Relaxed structures from a DFT study of Hf on Au's site at the intrinsic stacking fault on (111) in Au (Fm-3m)

They can include metastable forms, forms that only their symmetry keeps from distorting, and reference structures, such as a clean host or a free molecule. Many lattices were held, and may come from another functional. Learned potentials proposed many of the starting structures, and made any amorphous part.

A periodic cell with the fault and a point defect at one site (131 Au and 1 Hf atoms), relaxed in r2SCAN:
132
Lattice="8.7537 -5.054 0 0 10.108 0 0 0 26.2549" pbc="T T T"
Au 5.837 -3.37 2.358
Au 1.459 -0.843 2.362
Au 4.374 -0.841 2.354
Au 7.296 -0.843 2.358
Au -0.001 1.685 2.362
Au 2.918 1.685 2.362
Au 5.835 1.684 2.358
Au 1.459 4.208 2.354
Au 4.376 4.211 2.358
Au 7.298 4.213 2.354
Au 0 6.74 2.358
Au 2.918 6.74 2.358
Au 7.294 -4.21 4.741
Au 5.83 -1.681 4.733
Au 8.752 -1.684 4.741
Au 1.459 0.842 4.74
Au 4.378 0.843 4.741
Au 7.295 0.842 4.738
Au 2.919 3.37 4.741
Au 5.841 3.373 4.733
Au 1.459 5.89 4.733
Au 4.377 5.896 4.738
Au 0.001 8.422 4.741
Au 2.917 8.422 4.741
Au 7.291 -2.525 7.118
Au 0.001 0.001 7.121
Au 2.917 0.001 7.121
Au 5.833 0.003 7.121
Au 8.752 -0.004 7.121
Au 1.459 2.526 7.121
Au 4.381 2.529 7.118
Au 7.299 2.527 7.121
Au 2.919 5.05 7.121
Au 5.838 5.057 7.121
Au 1.459 7.576 7.118
Au 4.373 7.581 7.121
Au 5.834 -3.366 9.506
Au 1.459 -0.826 9.53
Au 4.385 -0.847 9.499
Au 7.291 -0.842 9.506
Au 0.014 1.677 9.53
Au 2.904 1.677 9.53
Au 5.838 1.688 9.506
Au 1.459 4.221 9.499
Au 4.381 4.212 9.506
Au 7.287 4.207 9.499
Au 0.002 6.735 9.506
Au 2.916 6.735 9.506
Au 7.321 -4.215 11.904
Au 2.907 -1.66 11.904
Au 5.838 -1.686 11.903
Hf 1.459 0.842 11.911
Au 4.35 0.839 11.904
Au 7.295 0.842 11.902
Au 0.016 3.348 11.904
Au 2.902 3.348 11.904
Au 5.833 3.368 11.903
Au 1.459 5.899 11.903
Au 4.377 5.896 11.902
Au 0.011 8.448 11.904
Au 5.834 -3.367 14.312
Au 1.459 -0.825 14.288
Au 4.386 -0.848 14.323
Au 7.292 -0.842 14.312
Au 0.015 1.676 14.288
Au 2.903 1.676 14.288
Au 5.838 1.687 14.312
Au 1.459 4.222 14.323
Au 4.38 4.212 14.312
Au 7.286 4.206 14.323
Au 0.001 6.736 14.312
Au 2.917 6.736 14.312
Au 7.293 -4.209 16.71
Au 5.835 -1.684 16.706
Au 8.75 -1.684 16.71
Au 1.459 0.842 16.71
Au 4.379 0.845 16.71
Au 7.295 0.842 16.705
Au 2.921 3.37 16.71
Au 5.836 3.37 16.706
Au 1.459 5.896 16.706
Au 4.377 5.896 16.705
Au 0.001 8.42 16.71
Au 2.917 8.42 16.71
Au 4.382 -2.529 19.091
Au 7.295 -2.527 19.089
Au -0.001 0 19.087
Au 2.919 0 19.087
Au 5.84 -0.004 19.091
Au 1.459 2.528 19.087
Au 4.376 2.527 19.089
Au 7.289 2.525 19.091
Au 0.001 5.06 19.091
Au 2.917 5.06 19.091
Au 5.832 5.05 19.091
Au 1.459 7.581 19.089
Au 8.753 -3.369 21.469
Au 4.376 -0.842 21.467
Au 7.298 -0.843 21.472
Au 2.919 1.685 21.469
Au 5.834 1.682 21.472
Au 8.753 1.688 21.472
Au 1.459 4.21 21.467
Au 4.374 4.211 21.472
Au 7.296 4.212 21.467
Au 2.919 6.742 21.472
Au 5.838 6.736 21.472
Au 1.459 9.265 21.469
Au 5.836 -1.685 23.849
Au 1.459 0.842 23.845
Au 5.836 3.369 23.849
Au 1.459 5.896 23.849
Au 2.919 -1.683 23.853
Au 4.376 0.84 23.853
Au 7.295 0.842 23.851
Au 0.002 3.37 23.853
Au 2.916 3.37 23.853
Au 8.752 3.371 23.853
Au 4.377 5.896 23.851
Au 7.296 5.894 23.853
Au 4.377 -2.527 26.232
Au 7.296 -2.527 26.23
Au 0.003 0.002 26.232
Au 2.915 0.002 26.232
Au 5.836 0 26.232
Au 1.459 2.523 26.232
Au 4.376 2.527 26.23
Au 7.294 2.527 26.232
Au 0 5.054 26.232
Au 2.918 5.054 26.232
Au 5.836 5.054 26.232
Au 1.459 7.582 26.23

A periodic cell with the fault and a point defect at one site (131 Au and 1 Hf atoms), relaxed in r2SCAN:
132
Lattice="8.7537 -5.054 0 0 10.108 0 0 0 26.2549" pbc="T T T"
Au 5.836 -3.369 2.347
Au 7.288 -0.838 2.344
Au 7.302 4.216 2.344
Au 0 6.739 2.347
Au 2.918 6.73 2.344
Au 1.46 -0.844 2.359
Au 4.376 -0.844 2.359
Au -0.001 1.686 2.359
Au 2.918 1.685 2.36
Au 5.836 1.686 2.359
Au 1.457 4.211 2.359
Au 4.379 4.211 2.359
Au 7.295 -4.207 4.732
Au 5.832 -1.687 4.732
Au 8.748 -1.681 4.735
Au 1.461 0.844 4.743
Au 4.374 0.844 4.743
Au 7.295 0.847 4.732
Au 2.918 3.366 4.743
Au 5.842 3.373 4.735
Au 1.455 5.894 4.732
Au 4.381 5.894 4.732
Au 0.004 8.421 4.732
Au 2.918 8.416 4.735
Au 4.377 -2.526 7.124
Au 7.296 -2.527 7.124
Au 5.854 -0.01 7.104
Au 7.294 2.527 7.124
Au 8.736 5.044 7.104
Au 0.001 5.053 7.124
Au 2.918 5.075 7.104
Au 5.835 5.053 7.124
Au 1.459 7.582 7.124
Au 2.918 0.015 7.151
Au 1.472 2.52 7.151
Au 4.364 2.52 7.151
Au 5.836 -3.369 9.508
Au 1.473 -0.818 9.512
Au 4.362 -0.818 9.512
Au 7.296 -0.843 9.511
Au 0.029 1.685 9.512
Hf 2.918 1.685 9.518
Au 5.807 1.685 9.512
Au 1.473 4.187 9.512
Au 4.363 4.187 9.512
Au 7.293 4.211 9.511
Au 0 6.739 9.508
Au 2.918 6.74 9.511
Au 7.298 -4.208 11.904
Au 5.832 -1.684 11.904
Au 8.733 -1.673 11.934
Au 7.292 0.846 11.904
Au 1.473 0.85 11.883
Au 4.363 0.85 11.883
Au 2.918 3.353 11.883
Au 5.856 3.381 11.934
Au 1.457 5.892 11.904
Au 4.378 5.892 11.904
Au 0.004 8.424 11.904
Au 2.918 8.4 11.934
Au 5.836 -3.369 14.313
Au 8.752 -3.369 14.321
Au 4.378 -0.844 14.321
Au 7.286 -0.837 14.316
Au 2.918 1.685 14.311
Au 5.838 1.685 14.321
Au 1.458 4.213 14.321
Au 4.378 4.213 14.321
Au 7.303 4.217 14.316
Au 0 6.739 14.313
Au 2.918 6.729 14.316
Au 1.458 9.264 14.321
Au 5.839 -1.688 16.713
Au 8.749 -1.682 16.706
Au 1.459 0.842 16.704
Au 4.377 0.842 16.704
Au 7.299 0.841 16.713
Au 2.918 3.369 16.704
Au 5.84 3.372 16.706
Au 8.751 3.366 16.713
Au 1.458 5.9 16.713
Au 4.378 5.9 16.713
Au 7.291 5.895 16.713
Au 2.918 8.418 16.706
Au 4.378 -2.523 19.093
Au 7.298 -2.53 19.093
Au 0 0 19.083
Au 2.918 -0.001 19.082
Au 5.836 0 19.083
Au 1.458 2.528 19.082
Au 4.378 2.528 19.082
Au 7.292 2.524 19.093
Au 0.004 5.053 19.093
Au 2.918 5.054 19.083
Au 5.832 5.053 19.093
Au 1.458 7.585 19.093
Au 5.836 -3.369 21.47
Au 1.458 -0.839 21.469
Au 4.378 -0.839 21.469
Au 7.294 -0.842 21.467
Au 0.003 1.682 21.469
Au 2.918 1.685 21.456
Au 5.833 1.682 21.469
Au 1.463 4.211 21.469
Au 4.373 4.211 21.469
Au 7.295 4.212 21.467
Au 0 6.739 21.47
Au 2.918 6.738 21.467
Au 7.295 -4.212 23.849
Au 2.918 -1.683 23.844
Au 5.836 -1.684 23.849
Au 1.464 0.845 23.849
Au 4.372 0.845 23.849
Au 7.295 0.842 23.849
Au 0.002 3.368 23.844
Au 2.918 3.363 23.849
Au 5.834 3.368 23.844
Au 1.459 5.897 23.849
Au 4.376 5.897 23.849
Au -0.001 8.423 23.849
Au 4.376 -2.525 26.227
Au 7.297 -2.527 26.227
Au 0.005 0.003 26.223
Au 2.918 -0.001 26.236
Au 5.831 0.003 26.223
Au 1.458 2.527 26.236
Au 4.377 2.527 26.236
Au 7.293 2.527 26.227
Au 2.918 5.048 26.223
Au 0.001 5.052 26.227
Au 5.834 5.052 26.227
Au 1.46 7.583 26.227

A periodic cell with the fault and a point defect at one site (131 Au and 1 Hf atoms), relaxed in r2SCAN:
132
Lattice="8.7537 -5.054 0 0 10.108 0 0 0 26.2549" pbc="T T T"
Au 5.828 -3.365 2.354
Au 1.456 -0.841 2.363
Au 4.378 -0.838 2.35
Au 7.291 -0.844 2.35
Au 0 1.682 2.363
Au 2.925 1.689 2.354
Au 5.839 1.682 2.35
Au 1.463 4.21 2.35
Au 4.376 4.216 2.35
Au 7.297 4.213 2.363
Au 0 6.73 2.354
Au 2.915 6.736 2.35
Au 2.938 -1.696 4.721
Au 5.839 -1.685 4.743
Au 4.375 0.84 4.743
Au 7.293 0.845 4.743
Au 0 3.392 4.721
Au 2.915 3.369 4.743
Au 5.816 3.358 4.721
Au 1.46 5.899 4.743
Au 4.379 5.894 4.743
Au 7.306 -4.218 4.766
Au 1.447 0.836 4.766
Au 0 8.437 4.766
Au 4.378 -2.528 7.128
Au 7.308 -2.55 7.128
Hf 0 0 7.13
Au 2.891 0 7.128
Au 5.836 0 7.127
Au 1.445 2.504 7.128
Au 4.376 2.526 7.128
Au 7.308 2.55 7.128
Au 0 5.055 7.128
Au 2.918 5.054 7.127
Au 5.862 5.054 7.128
Au 1.446 7.604 7.128
Au 5.818 -3.359 9.535
Au 1.449 -0.836 9.49
Au 4.376 -0.841 9.511
Au 7.294 -0.843 9.511
Au 0 1.673 9.49
Au 2.936 1.695 9.535
Au 5.837 1.684 9.511
Au 1.46 4.211 9.511
Au 4.377 4.213 9.511
Au 7.305 4.218 9.49
Au 0 6.718 9.535
Au 2.916 6.738 9.511
Au 7.299 -4.214 11.903
Au 2.925 -1.689 11.909
Au 5.841 -1.683 11.915
Au 1.454 0.84 11.903
Au 4.376 0.837 11.915
Au 7.291 0.846 11.915
Au 0 3.378 11.909
Au 2.912 3.371 11.915
Au 5.829 3.365 11.909
Au 1.463 5.9 11.915
Au 4.378 5.891 11.915
Au 0 8.429 11.903
Au 5.835 -3.369 14.313
Au 1.46 -0.843 14.308
Au 4.38 -0.842 14.318
Au 7.293 -0.84 14.318
Au 0 1.686 14.308
Au 2.919 1.685 14.313
Au 5.834 1.682 14.318
Au 1.46 4.214 14.318
Au 4.374 4.212 14.318
Au 7.293 4.211 14.308
Au 0 6.737 14.313
Au 2.919 6.736 14.318
Au 7.294 -4.211 16.698
Au 2.917 -1.684 16.699
Au 5.839 -1.685 16.709
Au 1.46 0.843 16.698
Au 4.375 0.84 16.709
Au 7.294 0.845 16.709
Au 0 3.368 16.699
Au 2.915 3.369 16.709
Au 5.837 3.37 16.699
Au 1.46 5.899 16.709
Au 4.379 5.894 16.709
Au 0 8.422 16.698
Au 4.377 -2.527 19.083
Au 7.299 -2.528 19.087
Au 0 0 19.072
Au 2.916 -0.003 19.087
Au 5.836 0 19.088
Au 1.455 2.526 19.087
Au 4.377 2.527 19.083
Au 7.293 2.531 19.087
Au 0 5.054 19.083
Au 2.918 5.054 19.088
Au 5.838 5.051 19.087
Au 1.46 7.585 19.087
Au 5.838 -3.37 21.461
Au 1.453 -0.839 21.467
Au 4.377 -0.844 21.467
Au 7.296 -0.841 21.467
Au 0 1.678 21.467
Au 2.916 1.684 21.461
Au 5.834 1.685 21.467
Au 1.458 4.213 21.467
Au 4.377 4.21 21.467
Au 7.3 4.215 21.467
Au 0 6.741 21.461
Au 2.919 6.739 21.467
Au 2.913 -1.682 23.841
Au 5.838 -1.687 23.845
Au 4.374 0.841 23.845
Au 7.296 0.845 23.845
Au 0 3.363 23.841
Au 2.916 3.367 23.845
Au 5.841 3.372 23.841
Au 1.458 5.899 23.845
Au 4.38 5.895 23.845
Au 7.294 -4.211 23.855
Au 1.459 0.843 23.855
Au 0 8.423 23.855
Au 4.369 -2.523 26.216
Au 7.293 -2.528 26.234
Au 0 0 26.235
Au 2.918 0.002 26.234
Au 5.836 0 26.22
Au 1.461 2.526 26.234
Au 4.384 2.531 26.216
Au 7.296 2.526 26.234
Au 0 5.045 26.216
Au 2.918 5.054 26.22
Au 5.836 5.056 26.234
Au 1.457 7.58 26.234

A periodic cell with the fault and a point defect at one site (131 Au and 1 Hf atoms), relaxed in r2SCAN:
132
Lattice="8.7537 -5.054 0 0 10.108 0 0 0 26.2549" pbc="T T T"
Au 2.918 0.013 -0.002
Au 1.47 2.521 -0.002
Au 4.366 2.521 -0.002
Au 5.836 -3.369 2.362
Au 1.472 -0.819 2.362
Au 4.364 -0.819 2.362
Au 7.295 -0.842 2.362
Au 0.026 1.685 2.362
Hf 2.918 1.685 2.362
Au 5.809 1.685 2.362
Au 1.472 4.189 2.362
Au 4.364 4.189 2.362
Au 7.295 4.212 2.362
Au 0 6.739 2.362
Au 2.918 6.739 2.362
Au 7.295 -4.211 4.748
Au 5.835 -1.685 4.748
Au 1.47 0.849 4.726
Au 4.366 0.849 4.726
Au 7.294 0.843 4.748
Au 2.918 3.356 4.726
Au 1.459 5.895 4.748
Au 4.377 5.895 4.748
Au 0.001 8.423 4.748
Au 8.737 -1.675 4.768
Au 5.852 3.379 4.768
Au 2.918 8.404 4.768
Au 4.38 -2.525 7.14
Au 7.294 -2.531 7.14
Au 2.918 0.003 7.13
Au 5.842 -0.003 7.138
Au 1.461 2.526 7.13
Au 4.375 2.526 7.13
Au 7.295 2.523 7.14
Au 0.003 5.056 7.14
Au 2.918 5.061 7.138
Au 5.833 5.056 7.14
Au 8.748 5.051 7.138
Au 1.455 7.583 7.14
Au 5.836 -3.369 9.523
Au 1.457 -0.842 9.512
Au 4.379 -0.842 9.512
Au 7.302 -0.846 9.526
Au 0 1.683 9.512
Au 2.918 1.685 9.512
Au 5.836 1.683 9.512
Au 1.46 4.213 9.512
Au 4.375 4.213 9.512
Au 7.288 4.208 9.526
Au 0 6.739 9.523
Au 2.918 6.747 9.526
Au 7.296 -4.212 11.908
Au 2.918 -1.678 11.911
Au 5.835 -1.683 11.908
Au 1.459 0.842 11.901
Au 4.377 0.842 11.901
Au 7.293 0.842 11.908
Au 0.005 3.366 11.911
Au 2.918 3.37 11.901
Au 5.83 3.366 11.911
Au 1.46 5.895 11.908
Au 4.376 5.895 11.908
Au 0.001 8.425 11.908
Au 5.836 -3.369 14.31
Au 1.457 -0.84 14.312
Au 4.379 -0.84 14.312
Au 7.297 -0.844 14.309
Au 0.001 1.681 14.312
Au 2.918 1.685 14.3
Au 5.835 1.681 14.312
Au 1.462 4.212 14.312
Au 4.373 4.212 14.312
Au 7.293 4.21 14.309
Au 0 6.739 14.31
Au 2.918 6.741 14.309
Au 2.918 -1.682 16.697
Au 5.837 -1.685 16.7
Au 1.464 0.845 16.701
Au 4.372 0.845 16.701
Au 7.295 0.841 16.7
Au 0.002 3.368 16.697
Au 2.918 3.364 16.701
Au 5.834 3.368 16.697
Au 8.752 3.369 16.7
Au 1.46 5.897 16.7
Au 4.376 5.897 16.7
Au 7.294 5.895 16.7
Au 4.376 -2.525 19.078
Au 7.297 -2.528 19.078
Au 0.004 0.002 19.074
Au 2.918 0 19.086
Au 5.832 0.002 19.074
Au 1.459 2.527 19.086
Au 4.377 2.527 19.086
Au 7.292 2.526 19.078
Au 2.918 5.049 19.074
Au 0.002 5.052 19.078
Au 5.834 5.052 19.078
Au 1.46 7.583 19.078
Au 5.836 -3.369 21.453
Au 1.46 -0.844 21.464
Au 4.376 -0.844 21.464
Au 7.288 -0.838 21.451
Au -0.001 1.686 21.464
Au 2.918 1.685 21.465
Au 5.836 1.686 21.464
Au 1.457 4.211 21.464
Au 4.378 4.211 21.464
Au 7.302 4.216 21.451
Au 0 6.739 21.453
Au 2.918 6.731 21.451
Au 7.294 -4.208 23.838
Au 5.833 -1.687 23.838
Au 8.748 -1.681 23.84
Au 1.461 0.844 23.848
Au 4.375 0.844 23.848
Au 7.295 0.846 23.838
Au 2.918 3.367 23.848
Au 5.842 3.373 23.84
Au 1.455 5.895 23.838
Au 4.38 5.895 23.838
Au 0.003 8.421 23.838
Au 2.918 8.416 23.84
Au 4.377 -2.526 26.231
Au 7.295 -2.528 26.231
Au 5.852 -0.01 26.211
Au 7.294 2.526 26.231
Au 8.737 5.044 26.211
Au 0.001 5.054 26.231
Au 2.918 5.073 26.211
Au 5.835 5.054 26.231
Au 1.459 7.582 26.231

A periodic cell with the fault and a point defect at one site (131 Au and 1 Hf atoms), relaxed in r2SCAN:
132
Lattice="8.7537 -5.054 0 0 10.108 0 0 0 26.2549" pbc="T T T"
Au 1.447 -0.836 2.342
Au 0 1.671 2.342
Au 7.306 4.218 2.342
Au 5.822 -3.361 2.382
Au 4.377 -0.843 2.364
Au 7.295 -0.842 2.364
Au 2.932 1.693 2.382
Au 5.835 1.685 2.364
Au 1.459 4.212 2.364
Au 4.376 4.211 2.364
Au 0 6.722 2.382
Au 2.919 6.739 2.364
Au 7.297 -4.213 4.748
Au 1.457 0.841 4.748
Au 0 8.425 4.748
Au 2.923 -1.687 4.754
Au 5.839 -1.683 4.754
Au 4.377 0.839 4.754
Au 7.292 0.844 4.754
Au 0 3.375 4.754
Au 2.915 3.371 4.754
Au 5.831 3.367 4.754
Au 1.462 5.898 4.754
Au 4.377 5.893 4.754
Au 4.383 -2.53 7.141
Au 7.295 -2.526 7.13
Au 0 0 7.131
Au 2.919 -0.001 7.13
Au 5.836 0 7.138
Au 1.459 2.528 7.13
Au 4.371 2.524 7.141
Au 7.294 2.527 7.13
Au 0 5.061 7.141
Au 2.918 5.054 7.138
Au 5.835 5.053 7.13
Au 1.46 7.581 7.13
Au 5.839 -3.371 9.518
Au 1.459 -0.842 9.509
Au 4.375 -0.842 9.514
Au 7.295 -0.844 9.514
Au 0 1.685 9.509
Au 2.914 1.683 9.518
Au 5.837 1.686 9.514
Au 1.458 4.21 9.514
Au 4.379 4.212 9.514
Au 7.295 4.212 9.509
Au 0 6.743 9.518
Au 2.917 6.74 9.514
Au 7.298 -4.214 11.904
Au 2.917 -1.684 11.906
Au 5.835 -1.685 11.904
Au 1.456 0.84 11.904
Au 4.377 0.843 11.904
Au 7.295 0.842 11.904
Au 0 3.369 11.906
Au 2.918 3.369 11.904
Au 5.837 3.37 11.906
Au 1.459 5.896 11.904
Au 4.377 5.897 11.904
Au 0 8.427 11.904
Au 5.837 -3.37 14.306
Au 1.456 -0.84 14.308
Au 4.377 -0.843 14.308
Au 7.295 -0.842 14.308
Au 0 1.681 14.308
Au 2.917 1.684 14.306
Au 5.835 1.685 14.308
Au 1.459 4.212 14.308
Au 4.377 4.211 14.308
Au 7.298 4.214 14.308
Au 0 6.739 14.306
Au 2.918 6.739 14.308
Au 7.295 -4.212 16.703
Au 2.914 -1.683 16.693
Au 5.837 -1.686 16.698
Au 1.459 0.842 16.703
Au 4.375 0.842 16.698
Au 7.295 0.844 16.698
Au 0 3.365 16.693
Au 2.917 3.368 16.698
Au 5.839 3.371 16.693
Au 1.458 5.898 16.698
Au 4.379 5.896 16.698
Au 0 8.423 16.703
Au 4.371 -2.524 19.071
Au 7.294 -2.527 19.082
Au 0 0 19.081
Au 2.919 0.001 19.082
Au 5.836 0 19.074
Au 1.46 2.527 19.082
Au 4.383 2.53 19.071
Au 7.295 2.526 19.082
Au 0 5.047 19.071
Au 2.918 5.054 19.074
Au 5.835 5.055 19.082
Au 1.459 7.58 19.082
Au 5.831 -3.367 21.457
Au 1.457 -0.841 21.463
Au 4.377 -0.839 21.457
Au 7.292 -0.844 21.457
Au 0 1.682 21.463
Au 2.923 1.687 21.457
Au 5.839 1.683 21.457
Au 1.462 4.21 21.457
Au 4.377 4.215 21.457
Au 7.297 4.213 21.463
Au 0 6.733 21.457
Au 2.915 6.737 21.457
Au 2.932 -1.693 23.83
Au 5.835 -1.685 23.847
Au 4.377 0.843 23.847
Au 7.295 0.842 23.847
Au 0 3.386 23.83
Au 2.919 3.369 23.847
Au 5.822 3.361 23.83
Au 1.459 5.896 23.847
Au 4.376 5.897 23.847
Au 7.306 -4.218 23.869
Au 1.447 0.836 23.869
Au 0 8.437 23.869
Au 7.309 -2.551 26.233
Au 4.377 -2.527 26.233
Hf 0 0 26.233
Au 2.89 0 26.233
Au 5.836 0 26.233
Au 1.445 2.503 26.233
Au 4.377 2.527 26.233
Au 7.309 2.551 26.233
Au 0 5.054 26.233
Au 2.918 5.054 26.233
Au 5.864 5.054 26.233
Au 1.445 7.605 26.233
